Relaxed structures from a DFT study of the Zr vacancy on Si-terminated C49 ZrSi2(130)

They can include metastable forms and reference structures, such as a clean host or a free molecule. Learned potentials proposed many of the starting structures, and made any amorphous part.

A slab (Si52Zr23), relaxed in r2SCAN with the first 36 atoms held:
75
Lattice="7.3328 -9.2654 0 7.3328 9.2654 0 0 0 24" pbc="T T F"
Si 4.583 -1.419 6.5
Si 8.249 -1.419 6.5
Si 11.916 -1.419 6.5
Si 8.249 7.846 6.5
Zr 8.249 -7.868 6.702
Zr 4.583 1.397 6.702
Zr 8.249 1.397 6.702
Zr 11.916 1.397 6.702
Si 4.583 -4.888 6.783
Si 8.249 -4.888 6.783
Si 4.583 4.377 6.783
Si 8.249 4.377 6.783
Si 6.416 -6.121 7.7
Si 2.75 3.145 7.7
Si 6.416 3.145 7.7
Si 10.083 3.145 7.7
Zr 2.75 -3.14 7.781
Zr 6.416 -3.14 7.781
Zr 10.083 -3.14 7.781
Zr 6.416 6.125 7.781
Si 2.75 -0.324 7.983
Si 6.416 -0.324 7.983
Si 10.083 -0.324 7.983
Si 13.749 -0.324 7.983
Si 0.917 0.782 9.458
Si 4.583 0.782 9.458
Si 8.249 0.782 9.458
Si 11.916 0.782 9.458
Zr 4.583 -5.667 9.661
Zr 8.249 -5.667 9.661
Si 4.583 -2.686 9.742
Si 8.249 -2.686 9.742
Si 11.916 -2.686 9.742
Zr 4.583 3.599 9.661
Zr 8.249 3.599 9.661
Si 8.249 6.579 9.742
Si 10.082 -3.909 10.647
Si 10.083 5.358 10.622
Si 6.416 -3.911 10.652
Si 6.416 5.354 10.652
Zr 2.75 -0.959 10.778
Zr 6.41 -0.961 10.8
Zr 10.083 -0.954 10.798
Zr 13.755 -0.961 10.8
Si 6.408 -7.427 10.94
Si 6.424 1.838 10.941
Si 10.083 1.839 10.939
Si 2.75 1.825 10.973
Si 8.265 -6.421 12.323
Si 4.567 2.845 12.324
Si 8.245 2.938 12.311
Si 11.921 2.938 12.312
Zr 8.252 -3.482 12.632
Zr 4.556 -3.434 12.59
Zr 4.58 5.784 12.633
Zr 8.276 5.832 12.59
Si 8.258 -0.612 12.852
Si 11.907 -0.612 12.852
Si 0.982 -0.402 12.864
Si 4.516 -0.399 12.861
Zr 6.36 -7.999 13.634
Zr 6.472 1.266 13.634
Zr 10.082 1.267 13.617
Si 10.082 -5.323 13.736
Si 6.391 -5.17 13.755
Si 2.751 -1.591 13.756
Si 6.358 -1.599 13.768
Si 6.442 4.096 13.754
Si 10.083 4.073 13.759
Si 6.473 7.665 13.769
Si 10.083 -1.662 13.87
Si 8.235 -6.299 14.788
Si 4.598 2.97 14.788
Si 8.261 3.067 14.892
Si 11.904 3.066 14.893

A slab (Si52Zr23), relaxed in r2SCAN with the first 36 atoms held:
75
Lattice="7.3328 -9.2654 0 7.3328 9.2654 0 0 0 24" pbc="T T F"
Si 4.583 -1.419 6.5
Si 8.249 -1.419 6.5
Si 11.916 -1.419 6.5
Si 8.249 7.846 6.5
Zr 8.249 -7.868 6.702
Zr 4.583 1.397 6.702
Zr 8.249 1.397 6.702
Zr 11.916 1.397 6.702
Si 4.583 -4.888 6.783
Si 8.249 -4.888 6.783
Si 4.583 4.377 6.783
Si 8.249 4.377 6.783
Si 6.416 -6.121 7.7
Si 2.75 3.145 7.7
Si 6.416 3.145 7.7
Si 10.083 3.145 7.7
Zr 2.75 -3.14 7.781
Zr 6.416 -3.14 7.781
Zr 10.083 -3.14 7.781
Zr 6.416 6.125 7.781
Si 2.75 -0.324 7.983
Si 6.416 -0.324 7.983
Si 10.083 -0.324 7.983
Si 13.749 -0.324 7.983
Si 0.917 0.782 9.458
Si 4.583 0.782 9.458
Si 8.249 0.782 9.458
Si 11.916 0.782 9.458
Zr 4.583 -5.667 9.661
Zr 8.249 -5.667 9.661
Si 4.583 -2.686 9.742
Si 8.249 -2.686 9.742
Si 11.916 -2.686 9.742
Zr 4.583 3.599 9.661
Zr 8.249 3.599 9.661
Si 8.249 6.579 9.742
Si 6.408 -3.912 10.651
Si 10.087 -3.906 10.704
Zr 2.729 -0.953 10.716
Zr 6.437 -0.953 10.716
Si 6.412 5.36 10.704
Si 10.09 5.353 10.651
Zr 10.064 -0.936 10.821
Zr 13.767 -0.936 10.821
Si 2.749 1.843 10.914
Si 6.417 1.843 10.915
Si 6.424 -7.405 10.963
Si 10.074 1.861 10.963
Si 4.583 0.074 12.328
Si 11.916 3.029 12.331
Si 8.266 -6.251 12.371
Si 4.581 2.577 12.423
Si 8.232 3.014 12.371
Zr 4.583 -3.416 12.625
Zr 8.18 -3.357 12.604
Zr 8.319 5.909 12.603
Zr 4.584 5.751 12.705
Si 0.968 -0.42 12.845
Si 8.198 -0.42 12.845
Si 11.916 -0.566 12.886
Si 3.03 -1.215 13.634
Si 6.136 -1.216 13.634
Zr 6.429 -7.927 13.671
Zr 10.069 1.339 13.671
Si 6.508 -5.16 13.771
Si 10.022 -1.596 13.822
Si 9.99 4.105 13.771
Si 6.476 7.669 13.822
Si 9.637 -5.023 14.071
Si 6.867 4.244 14.075
Si 1.823 1.787 14.342
Si 7.343 1.788 14.343
Si 4.587 3.575 14.583
Zr 4.583 0.879 14.766
Si 11.916 3.177 14.801

A slab (Si52Zr23), relaxed in r2SCAN with the first 36 atoms held:
75
Lattice="7.3328 -9.2654 0 7.3328 9.2654 0 0 0 24" pbc="T T F"
Si 4.583 -1.419 6.5
Si 8.249 -1.419 6.5
Si 11.916 -1.419 6.5
Si 8.249 7.846 6.5
Zr 8.249 -7.868 6.702
Zr 4.583 1.397 6.702
Zr 8.249 1.397 6.702
Zr 11.916 1.397 6.702
Si 4.583 -4.888 6.783
Si 8.249 -4.888 6.783
Si 4.583 4.377 6.783
Si 8.249 4.377 6.783
Si 6.416 -6.121 7.7
Si 2.75 3.145 7.7
Si 6.416 3.145 7.7
Si 10.083 3.145 7.7
Zr 2.75 -3.14 7.781
Zr 6.416 -3.14 7.781
Zr 10.083 -3.14 7.781
Zr 6.416 6.125 7.781
Si 2.75 -0.324 7.983
Si 6.416 -0.324 7.983
Si 10.083 -0.324 7.983
Si 13.749 -0.324 7.983
Si 0.917 0.782 9.458
Si 4.583 0.782 9.458
Si 8.249 0.782 9.458
Si 11.916 0.782 9.458
Zr 4.583 -5.667 9.661
Zr 8.249 -5.667 9.661
Si 4.583 -2.686 9.742
Si 8.249 -2.686 9.742
Si 11.916 -2.686 9.742
Zr 4.583 3.599 9.661
Zr 8.249 3.599 9.661
Si 8.249 6.579 9.742
Si 10.075 5.358 10.621
Si 6.414 -3.912 10.68
Si 10.084 -3.913 10.669
Zr 10.063 -0.947 10.748
Si 6.416 5.357 10.665
Zr 2.742 -0.953 10.758
Zr 6.415 -0.958 10.796
Zr 13.78 -0.929 10.759
Si 6.411 -7.378 10.941
Si 6.433 1.836 10.926
Si 10.095 1.864 10.938
Si 2.753 1.823 10.971
Si 8.31 -6.4 12.322
Si 8.256 3.019 12.317
Si 11.944 2.979 12.386
Si 4.572 2.844 12.463
Zr 8.263 -3.508 12.629
Zr 4.515 -3.39 12.576
Zr 11.941 -3.439 12.635
Si 11.91 -0.478 12.599
Zr 8.273 5.82 12.61
Si 8.276 -0.601 12.842
Si 0.989 -0.263 12.814
Si 4.53 -0.37 12.874
Zr 6.539 1.269 13.608
Zr 10.095 1.264 13.603
Zr 6.353 -7.959 13.679
Si 2.71 -1.521 13.719
Si 6.361 4.024 13.736
Si 6.44 7.699 13.676
Si 10.203 -5.27 13.753
Si 10.136 -1.693 13.776
Si 6.366 -1.598 13.78
Si 10.198 4.059 13.779
Si 6.024 -4.987 14.092
Si 8.196 -5.844 14.661
Si 8.305 3.096 14.795
Si 11.929 -0.688 15.063
Si 6.347 -6.352 15.958

A slab (Si52Zr23), relaxed in r2SCAN with the first 36 atoms held:
75
Lattice="7.3328 -9.2654 0 7.3328 9.2654 0 0 0 24" pbc="T T F"
Si 4.583 -1.419 6.5
Si 8.249 -1.419 6.5
Si 11.916 -1.419 6.5
Si 8.249 7.846 6.5
Zr 8.249 -7.868 6.702
Zr 4.583 1.397 6.702
Zr 8.249 1.397 6.702
Zr 11.916 1.397 6.702
Si 4.583 -4.888 6.783
Si 8.249 -4.888 6.783
Si 4.583 4.377 6.783
Si 8.249 4.377 6.783
Si 6.416 -6.121 7.7
Si 2.75 3.145 7.7
Si 6.416 3.145 7.7
Si 10.083 3.145 7.7
Zr 2.75 -3.14 7.781
Zr 6.416 -3.14 7.781
Zr 10.083 -3.14 7.781
Zr 6.416 6.125 7.781
Si 2.75 -0.324 7.983
Si 6.416 -0.324 7.983
Si 10.083 -0.324 7.983
Si 13.749 -0.324 7.983
Si 0.917 0.782 9.458
Si 4.583 0.782 9.458
Si 8.249 0.782 9.458
Si 11.916 0.782 9.458
Zr 4.583 -5.667 9.661
Zr 8.249 -5.667 9.661
Si 4.583 -2.686 9.742
Si 8.249 -2.686 9.742
Si 11.916 -2.686 9.742
Zr 4.583 3.599 9.661
Zr 8.249 3.599 9.661
Si 8.249 6.579 9.742
Si 10.082 5.357 10.631
Si 6.419 -3.909 10.658
Si 10.087 -3.907 10.655
Si 6.415 5.355 10.662
Zr 2.737 -0.954 10.776
Zr 6.418 -0.954 10.8
Zr 10.054 -0.948 10.753
Zr 13.779 -0.945 10.761
Si 6.406 -7.408 10.931
Si 10.079 1.856 10.928
Si 2.738 1.818 10.987
Si 6.433 1.84 10.951
Si 4.567 2.845 12.305
Si 8.267 2.999 12.328
Si 8.238 -6.336 12.353
Si 11.915 2.966 12.393
Zr 8.268 -3.476 12.642
Zr 4.555 -3.404 12.57
Si 11.906 -0.513 12.587
Zr 8.268 5.824 12.602
Zr 4.588 5.764 12.662
Si 0.98 -0.306 12.85
Si 8.276 -0.577 12.852
Si 4.533 -0.413 12.903
Zr 10.114 1.246 13.598
Zr 6.493 1.29 13.639
Zr 13.656 1.269 13.629
Si 6.302 -5.144 13.737
Si 2.719 -1.564 13.743
Si 6.424 7.672 13.686
Si 10.024 -5.316 13.786
Si 10.143 -1.679 13.796
Si 6.391 -1.596 13.795
Si 6.509 4.098 13.805
Si 10.216 4.079 13.77
Si 4.592 3.001 14.734
Si 8.09 -6.257 14.816
Si 8.399 3.057 14.855
Si 11.938 -0.629 15.055
